Relaxed structures: Pm-3m HoRh(100) on Fd-3m ZrMo2(100)

5 cells of HoRh(100) on 2 of ZrMo2(100), with [02-1] along [001]; the film is strained by +0.6% and +0.6% in the plane and −0.5% along its normal. The learned potential PET-MAD placed the film on the substrate, for up to three pairs of terminations. DFT then relaxed up to 6 Å on each side of the interface, with the rest of the substrate held and the rest of the film rigid, and the same atoms of each slab alone.

The interface (20 Ho, 28 Mo, 20 Rh and 14 Zr atoms), relaxed in r2SCAN+rVV10:
82
Lattice="5.3648 5.3648 0 -5.3648 5.3648 0 0 0 38.4" pbc="T T F"
Mo -2.675 4.184 6.646
Mo 2.69 4.184 6.646
Mo -2.682 6.521 6.643
Mo 2.683 6.521 6.643
Zr -5.359 5.365 7.464
Zr 0.006 5.365 7.464
Mo -1.332 2.683 8.337
Mo 1.35 2.686 8.337
Mo -1.332 8.048 8.337
Mo 1.35 8.051 8.337
Zr -2.676 5.366 9.337
Zr 2.689 5.366 9.337
Mo 0.004 1.341 10.22
Mo 0.004 4.02 10.225
Mo 0.004 6.706 10.22
Mo 0.004 9.385 10.225
Zr -2.68 2.683 11.183
Zr -2.68 8.047 11.183
Mo -4.024 5.365 12.132
Mo -1.341 5.365 12.132
Mo 1.341 5.365 12.132
Mo 4.024 5.365 12.132
Zr 0 2.682 13.08
Zr 0 8.047 13.08
Mo -2.677 4.019 14.024
Mo 2.675 4.029 14.032
Mo -2.689 6.722 14.029
Mo 2.691 6.697 14.036
Zr 0.012 5.364 14.983
Zr 5.353 5.372 14.997
Mo -1.324 2.673 15.919
Mo 1.334 2.674 15.934
Mo -1.372 8.062 15.902
Mo 1.369 8.052 15.893
Zr -2.694 5.369 16.814
Zr 2.69 5.375 16.942
Mo 0.058 4.024 17.785
Mo 0.049 6.774 17.761
Mo -0.103 9.35 17.793
Mo -0.017 1.309 17.899
Zr -2.661 2.704 18.692
Zr -2.727 8 18.758
Rh -1.451 5.51 19.294
Rh -3.916 4.969 19.448
Rh 1.263 5.588 19.666
Rh 4.041 5.263 19.767
Rh -0.11 2.889 20.16
Ho -0.064 8.227 21.132
Ho 2.095 3.988 21.73
Ho -4.417 6.165 21.711
Ho 3.085 7.142 21.72
Ho -1.169 5.019 21.811
Rh -3.377 3.932 23.339
Rh 4.224 5.023 23.304
Rh 0.964 6.143 23.341
Rh -2.209 7.238 23.346
Rh -0.114 2.889 23.374
Ho 2.042 3.972 25.006
Ho -1.176 5.045 25.006
Ho -4.395 6.117 25.006
Ho 3.115 7.191 25.006
Ho -0.103 8.264 25.006
Rh -0.103 2.899 26.684
Rh -3.322 3.972 26.684
Rh 4.188 5.045 26.684
Rh 0.97 6.117 26.684
Rh -2.249 7.191 26.684
Ho 2.047 3.974 28.387
Ho -1.172 5.047 28.387
Ho -4.391 6.12 28.387
Ho 3.12 7.192 28.387
Ho -0.099 8.265 28.387
Rh -0.105 2.895 30.169
Rh -3.324 3.968 30.169
Rh 4.187 5.041 30.169
Rh 0.968 6.114 30.169
Rh -2.251 7.187 30.169
Ho 2.044 3.969 31.74
Ho -1.175 5.041 31.74
Ho -4.394 6.114 31.74
Ho 3.117 7.187 31.74
Ho -0.102 8.26 31.74

The strained slab of Pm-3m HoRh(100) alone (20 Ho and 20 Rh atoms), relaxed in r2SCAN+rVV10:
40
Lattice="5.3648 5.3648 0 -5.3648 5.3648 0 0 0 25.6" pbc="T T F"
Rh -0.092 2.897 7.217
Rh -3.311 3.97 7.217
Rh 4.199 5.043 7.217
Rh 0.981 6.116 7.217
Rh -2.238 7.189 7.217
Ho 2.054 3.97 8.453
Ho -1.165 5.043 8.453
Ho -4.384 6.116 8.453
Ho 3.127 7.189 8.453
Ho -0.092 8.262 8.453
Rh -0.092 2.897 10.201
Rh -3.311 3.97 10.201
Rh 4.2 5.043 10.201
Rh 0.981 6.116 10.201
Rh -2.238 7.189 10.201
Ho 2.054 3.971 11.791
Ho -1.165 5.044 11.791
Ho -4.383 6.117 11.791
Ho 3.127 7.19 11.791
Ho -0.091 8.263 11.791
Rh -0.091 2.898 13.47
Rh -3.31 3.971 13.47
Rh 4.2 5.044 13.47
Rh 0.981 6.117 13.47
Rh -2.237 7.19 13.47
Ho 2.059 3.973 15.172
Ho -1.16 5.046 15.172
Ho -4.379 6.119 15.172
Ho 3.132 7.192 15.172
Ho -0.087 8.265 15.172
Rh -0.093 2.895 16.955
Rh -3.312 3.968 16.955
Rh 4.199 5.041 16.955
Rh 0.98 6.114 16.955
Rh -2.239 7.187 16.955
Ho 2.056 3.968 18.526
Ho -1.163 5.041 18.526
Ho -4.382 6.114 18.526
Ho 3.129 7.187 18.526
Ho -0.09 8.26 18.526

The interface (20 Ho, 28 Mo, 20 Rh and 14 Zr atoms), relaxed in r2SCAN+rVV10:
82
Lattice="5.3648 5.3648 0 -5.3648 5.3648 0 0 0 38.4" pbc="T T F"
Zr 0.044 2.687 6.589
Zr 0.044 8.051 6.589
Mo -2.663 4.118 7.356
Mo 2.701 4.118 7.356
Mo -2.675 6.612 7.356
Mo 2.69 6.612 7.356
Zr -5.351 5.365 8.24
Zr 0.014 5.365 8.24
Mo -1.334 2.682 9.16
Mo 1.35 2.682 9.172
Mo -1.334 8.047 9.16
Mo 1.35 8.047 9.172
Zr -2.677 5.365 10.101
Zr 2.687 5.365 10.101
Mo 0.001 1.332 11.031
Mo 0.001 4.025 11.03
Mo 0.001 6.697 11.031
Mo 0.001 9.39 11.03
Zr -2.682 2.682 11.981
Zr 2.682 2.682 11.981
Mo -4.024 5.365 12.929
Mo -1.341 5.365 12.929
Mo 1.341 5.365 12.929
Mo 4.024 5.365 12.929
Zr 0 2.683 13.874
Zr 0 8.048 13.859
Mo -2.678 4.024 14.812
Mo 2.678 4.028 14.837
Mo -2.688 6.708 14.812
Mo 2.685 6.704 14.838
Zr -5.347 5.353 15.78
Zr -0.02 5.379 15.78
Mo -1.331 2.664 16.692
Mo 1.329 2.705 16.691
Mo 1.329 8.037 16.651
Mo -1.331 8.062 16.651
Zr -2.684 5.367 17.77
Zr 2.681 5.367 17.817
Mo 0.108 1.226 18.487
Mo -0.109 4.144 18.487
Mo -0.156 6.721 18.59
Mo 0.152 9.379 18.59
Rh 2.638 8.037 19.026
Rh -2.642 8.062 19.026
Rh 4.109 5.125 20.312
Rh 1.252 5.617 20.312
Rh -0.002 2.687 20.593
Ho -1.121 4.897 21.591
Ho -4.248 5.846 21.593
Ho -0.001 8.054 21.602
Ho 2.239 3.64 21.832
Ho 3.122 7.102 21.833
Rh -3.271 3.81 23.42
Rh 4.329 4.859 23.398
Rh 1.032 5.885 23.398
Rh -2.097 6.934 23.419
Rh -0.002 2.69 23.476
Ho 2.144 3.763 25.06
Ho -1.075 4.836 25.06
Ho -4.294 5.909 25.06
Ho 3.217 6.982 25.06
Ho -0.002 8.055 25.06
Rh -0.002 2.69 26.738
Rh -3.221 3.763 26.738
Rh 4.29 4.836 26.738
Rh 1.071 5.909 26.738
Rh -2.148 6.982 26.738
Ho 2.148 3.765 28.44
Ho -1.07 4.838 28.44
Ho -4.289 5.911 28.44
Ho 3.221 6.984 28.44
Ho 0.003 8.057 28.44
Rh -0.003 2.687 30.223
Rh -3.222 3.76 30.223
Rh 4.288 4.833 30.223
Rh 1.07 5.905 30.223
Rh -2.149 6.979 30.223
Ho 2.146 3.76 31.794
Ho -1.073 4.833 31.794
Ho -4.292 5.906 31.794
Ho 3.219 6.979 31.794
Ho 0 8.052 31.794
